Relaxed structures: amorphous Al76Si24 oxynitride with 49% N

A learned potential made each cell by melting and quenching, and DFT then relaxed it at 0 K.

A cell of the glass, with its volume free (Al32N28O28Si11), relaxed in r2SCAN+rVV10:
99
Lattice="10.2037 0 0 0 10.2037 0 0 0 10.2037" pbc="T T T"
O 9.165 6.301 0.329
Al 0.298 9.923 0.321
N 3.796 0.9 0.461
O 4.421 5.012 0.816
N 1.752 5.798 0.825
O 6.423 10.191 0.869
Si 7.791 9.209 0.984
Al 3.21 9.328 1.185
Al 6.347 1.788 1.255
O 6.842 4.673 1.34
N 1.416 8.906 1.312
O 9.748 3.376 1.435
N 9.158 10.022 1.582
N 2.401 2.717 1.744
Al 2.9 4.573 1.681
Si 1.665 7.232 1.726
O 3.388 7.487 1.946
Al 9.1 6.589 2.048
O 7.773 7.823 1.995
Si 3.717 1.613 2.102
O 7.77 2.111 2.214
Al 8.127 3.871 2.234
N 5.17 2.311 2.565
Al 5.507 4.846 2.596
Al 0.81 2.959 2.653
O 3.484 0.091 2.787
N 0.418 7.141 2.944
Al 0.158 9.037 3.021
Al 8.631 0.955 3.219
O 8.898 5.223 3.152
O 5.749 6.569 3.201
N 3.712 4.938 3.358
O 6.007 9.316 3.436
O 0.095 1.62 3.555
Al 4.011 6.755 3.578
Al 6.899 7.89 3.554
O 6.803 4.117 3.762
O 1.21 4.211 3.825
O 8.768 9.548 3.99
Al 6.114 2.472 4.167
Al 4.473 9.6 4.151
Al 0.29 5.61 4.41
O 7.753 1.818 4.678
O 8.002 7.064 4.705
N 3.577 8.108 4.664
N 1.015 9.433 4.692
N 2.663 2.001 4.831
Al 2.91 3.899 4.764
Al 7.646 5.292 4.844
Al 1.142 1.076 4.974
Si 2.068 8.222 5.38
N 4.965 3.092 5.452
N 4.92 0.382 5.623
N 1.479 6.593 5.552
Al 9.423 9.628 5.602
N 9.172 4.518 5.737
Si 3.979 1.761 5.883
Al 8.75 2.615 5.965
N 6.415 5.724 6.274
O 7.205 9.05 6.333
N 9.933 1.127 6.361
Al 7.709 7.341 6.478
N 2.56 4.353 6.623
O 9.553 8.239 6.641
Al 5.983 3.925 6.679
Si 5.827 9.795 6.818
Si 2.123 5.918 7.047
O 7.351 2.783 7.183
N 2.086 8.714 7.168
O 4.926 8.491 7.294
O 3.486 1.933 7.466
Al 9.461 5.131 7.497
Al 5.267 6.03 7.718
Si 0.555 8.056 7.745
Si 3.412 3.544 7.889
O 8.326 6.476 7.906
N 0.75 6.372 8.119
N 3.471 6.535 8.077
Si 3.5 8.246 8.07
N 6.045 0.506 8.229
Al 10.131 0.784 8.171
N 4.973 4.19 8.163
Si 7.039 1.84 8.564
O 0.095 9.226 8.841
N 9.771 4.083 8.909
O 8.611 1.401 8.954
O 2.627 3.55 9.305
N 5.989 6.31 9.437
Al 7.728 6.839 9.518
N 0.78 1.343 9.745
N 3.956 8.592 9.747
O 7.818 8.563 9.733
Al 5.119 10.14 9.713
Al 0.428 5.451 9.783
N 6.505 2.673 9.902
Al 9.641 2.672 9.95
Al 5.849 4.417 9.922
Al 2.407 2.049 10.129
Al 4.245 6.665 10.111

A cell of the glass, with its volume free (Al34N28O29Si10), relaxed in r2SCAN+rVV10:
101
Lattice="10.3169 0 0 0 10.3169 0 0 0 10.3169" pbc="T T T"
N 7.891 4.772 0.14
O 4.674 5.265 0.327
O 1.258 8.259 0.411
N 4.017 8.051 0.514
O 0.977 5.012 0.649
Al 8.145 6.614 0.735
O 6.791 7.729 0.674
N 6.668 0.25 0.948
Al 5.462 1.558 0.855
Al 0.473 6.707 0.903
N 6.043 3.282 1.131
O 8.757 2.35 1.264
Si 7.689 3.524 1.352
Si 2.544 8.076 1.444
Al 2.641 2.003 1.544
N 1.047 0.996 1.701
O 4.089 0.967 1.77
Al 5.416 7.765 1.87
Al 4.821 4.511 2.006
N 3.155 3.656 2.114
N 9.326 6.706 2.148
Al 1.73 4.796 2.262
Al 10.077 2.161 2.396
N 1.941 6.671 2.356
Si 7.114 10.301 2.542
O 8.565 9.586 2.585
N 0.202 3.912 2.805
O 5.238 6.219 2.83
N 2.69 9.128 2.791
O 7.777 4.183 2.939
N 5.806 9.121 3.206
Al 9.293 5.173 3.253
Al 4.089 10.211 3.345
Al 1.34 0.189 3.384
Al 9.199 8.191 3.363
N 7.101 1.272 3.67
Al 1.896 7.797 3.827
Al 3.475 3.121 3.892
Al 6.745 3.006 3.978
N 5.166 3.891 3.985
N 3.009 1.331 4.08
N 0.105 1.608 4.2
N 0.439 8.838 4.301
N 7.907 7.56 4.5
Al 0.511 3.556 4.559
N 2.218 4.207 4.688
Al 5.368 5.632 4.654
Si 6.484 8.484 4.763
N 9.677 5.108 5.119
O 2.723 6.992 5.208
O 3.767 9.533 5.286
Al 7.611 0.864 5.422
N 5.451 7.35 5.612
O 7.361 2.738 5.749
Si 2.567 5.404 5.738
Al 8.422 6.292 5.687
Al 3.163 0.761 5.818
O 6.664 9.763 5.765
Si 0.157 1.381 5.859
O 6.8 5.262 5.944
Al 0.222 9.214 6.102
Al 3.881 8.085 6.195
O 1.423 0.375 6.304
O 4.112 5.103 6.267
N 9.206 0.371 6.449
O 0.399 2.895 6.39
Al 10.256 4.508 6.933
O 1.452 5.606 6.916
Si 7.186 3.876 6.958
N 4.118 1.643 7.097
Al 6.273 6.688 7.144
Al 4.299 3.55 7.223
O 8.001 7.163 7.249
N 0.247 8.043 7.481
N 8.526 4.565 7.655
N 3.386 7.965 7.94
N 5.938 3.617 8.036
Al 1.745 7.098 8.034
O 7.385 1.266 8.116
Si 8.759 0.393 8.215
Al 5.63 1.168 8.191
O 2.949 3.618 8.321
Si 9.125 7.836 8.351
O 5.678 6.262 8.692
Al 3.142 1.87 8.825
O 0.239 4.271 8.768
N 8.339 9.209 8.92
O 5.446 9.731 8.85
O 10.035 0.991 9.011
Si 9.103 4.955 9.202
Al 3.765 9.219 9.247
O 2.52 0.193 9.309
O 2.434 6.008 9.271
Al 4.098 6.586 9.541
O 4.724 1.787 9.612
Al 1.828 4.305 9.571
N 9.379 6.653 9.6
Al 6.002 4.493 9.714
Al 6.836 9.323 9.988
Al 0.998 0.798 10.162
O 1.987 2.451 10.156

A cell of the glass, with its volume free (Al32N28O28Si11), relaxed in r2SCAN+rVV10:
99
Lattice="10.1273 0 0 0 10.1273 0 0 0 10.1273" pbc="T T T"
N 6.282 2.124 0.054
Al 7.776 4.855 0.488
Si 10.033 6.087 0.642
Al 2.563 9.42 0.57
Al 9.829 9.404 0.635
Al 7.312 7.611 0.655
N 3.873 4.881 0.788
Al 9.679 2.819 1.02
O 3.899 2.346 1.066
O 8.07 9.321 1.142
Si 2.491 3.764 1.245
N 5.303 7.027 1.164
O 0.265 7.462 1.436
O 4.099 9.714 1.397
N 1.39 2.342 1.576
Si 6.794 2.483 1.741
N 6.425 4.199 1.683
N 9.634 4.715 1.694
N 1.208 9.674 1.837
Si 5.195 5.403 1.946
O 7.564 6.825 2.228
Al 4.401 1.102 2.295
N 8.485 2.06 2.269
Al 4.443 8.184 2.319
Al 7.617 0.231 2.565
N 6.089 1.293 2.716
Al 1.47 1.046 2.837
N 1.94 4.759 2.767
Al 1.114 8.056 2.916
N 2.917 7.474 3.091
Si 0.204 5.05 3.251
O 3.139 1.266 3.541
N 4.638 5.34 3.566
Si 2.972 5.845 3.679
Al 8.233 7.353 3.688
O 4.876 9.045 3.831
N 10.002 6.677 3.911
Al 9.147 2.408 4.032
N 7.968 9.197 3.97
O 0.425 1.259 4.261
N 9.926 4.024 4.673
O 6.855 6.852 4.834
Al 3.258 8.67 4.784
N 1.401 8.775 4.778
Al 5.892 5.364 4.895
N 7.918 1.617 5.146
O 7.173 4.156 5.119
Al 5.893 8.299 5.087
Al 3.563 1.772 5.161
N 2.274 5.886 5.324
Si 7.876 10.072 5.414
Al 0.547 0.02 5.531
Al 0.814 7.135 5.482
Al 1.375 4.25 5.739
Si 6.858 2.703 5.841
O 4.36 7.635 5.785
O 2.701 3.083 5.892
N 5.213 2.283 6.009
N 3.42 0.218 6.17
N 6.49 9.556 6.29
O 4.981 5.089 6.417
O 9.176 9.69 6.358
Al 8.696 4.516 6.516
Al 5.121 0.552 6.702
Al 3.64 6.342 6.784
Al 4.072 3.65 7.04
O 0.164 7.01 7.112
O 1.041 0.607 7.18
O 7.625 3.143 7.292
O 0.321 4.2 7.271
O 7.88 5.914 7.252
O 2.405 8.412 7.583
Si 2.495 10.037 7.609
O 2.746 4.917 7.651
Al 9.654 0.167 8.23
Al 6.315 6.258 8.212
Al 6.743 9.485 8.197
O 7.924 0.667 8.33
Al 8.805 7.204 8.322
O 5.21 0.233 8.432
O 4.53 6.64 8.361
O 4.4 2.961 8.612
Si 1.384 4.606 8.558
Al 1.259 7.6 8.68
N 7.018 7.881 8.822
Al 7.648 2.31 8.939
N 9.949 8.679 9.052
N 2.699 0.617 9.287
O 6.354 4.914 9.337
N 1.036 5.933 9.481
Al 4.533 1.427 9.573
N 1.775 3.413 9.659
N 10.037 1.147 9.838
O 8.622 3.457 9.838
Si 1.466 1.763 9.967
N 8.569 6.357 9.989
Al 3.929 6.604 10.03
O 2.673 7.843 10.033
Al 5.217 3.76 10.06

A cell of the glass, with its volume free (Al33N27O29Si10), relaxed in r2SCAN+rVV10:
99
Lattice="10.3006 0 0 0 10.3006 0 0 0 10.3006" pbc="T T T"
N 4.248 1.123 0.239
Al 7.035 2.925 0.418
O 2.537 5.007 0.42
O 5.64 7.096 0.391
N 10.194 5.066 0.457
Al 1.246 6.259 0.646
Al 0.132 9.346 0.607
Al 7.868 10.189 0.602
Si 2.639 0.951 0.666
N 7.463 4.755 0.776
Al 5.732 5.307 0.78
N 1.327 2.336 0.924
Si 9.854 2.118 1.296
O 6.362 9.502 1.37
Al 5.556 0.873 1.506
N 9.483 0.467 1.596
Al 8.9 4.872 1.984
Al 5.457 8.017 2.01
O 6.612 2.26 2.071
Al 3.056 5.175 2.169
O 1.96 6.605 2.24
N 2.713 0.719 2.352
N 4.834 5.244 2.365
O 0.035 8.528 2.412
N 9.345 3.148 2.621
O 3.905 8.642 2.572
Al 2.014 2.314 2.723
Al 9.516 9.916 3.213
O 9.971 5.689 3.286
Al 7.568 3.004 3.41
N 2.302 4 3.386
Al 0.749 7.166 3.364
Si 3.559 9.998 3.369
O 5.188 0.386 3.497
O 7.753 9.942 3.507
N 7.45 4.839 3.595
N 6.158 7.26 3.55
Si 5.865 5.554 3.7
Al 0.367 3.811 3.915
O 0.832 2.027 4.033
Al 7.28 8.355 4.354
Si 6.626 0.504 4.482
Al 8.686 5.663 4.676
O 8.789 7.545 4.723
N 2.632 10.08 4.822
N 6.96 2.086 4.882
Al 3.393 3.916 4.93
O 10.057 9.958 4.943
N 1.177 7.442 5.129
Al 1.102 0.782 5.183
N 5.099 4.825 5.22
O 4.115 2.298 5.369
O 9.843 4.334 5.385
N 6.757 9.569 5.653
Al 10.021 8.363 5.808
Al 5.732 2.964 5.979
Al 2.627 8.512 5.979
Al 3.547 0.821 6.208
N 2.217 4.361 6.263
O 4.277 9.325 6.313
O 8.124 5.692 6.372
Al 1.673 6.102 6.372
O 3.26 6.905 6.485
N 1.703 1.569 6.722
Al 4.743 6 6.683
Si 5.752 9.02 6.861
Al 9.566 4.753 7.093
N 5.896 7.354 7.339
O 8.86 8.412 7.253
Si 1.852 3.159 7.362
Al 7.652 6.939 7.42
O 0.274 6.222 7.523
N 1.541 8.991 7.534
O 8.871 1.192 7.805
N 5.516 2.535 7.787
O 3.652 0.636 7.999
Al 1.896 0.436 8.14
O 8.371 3.954 8.221
O 4.66 5.166 8.187
Al 8.137 9.936 8.215
N 0.437 3.396 8.302
N 6.198 9.65 8.409
Si 9.236 2.544 8.617
O 2.914 3.254 8.718
Si 4.612 3.645 8.684
Al 9.786 7.69 8.789
Al 5.212 0.96 8.914
O 8.386 6.555 8.96
Si 2.118 8.596 9.145
Al 5.354 7.991 9.169
O 3.637 8.155 9.28
N 8.93 9.226 9.741
Al 8.653 4.993 9.754
N 0.913 7.739 9.987
N 1.69 10.199 9.95
Al 1.312 3.833 10.056
O 6.754 1.176 10.182
O 5.325 3.753 10.183
N 8.918 2.556 10.255
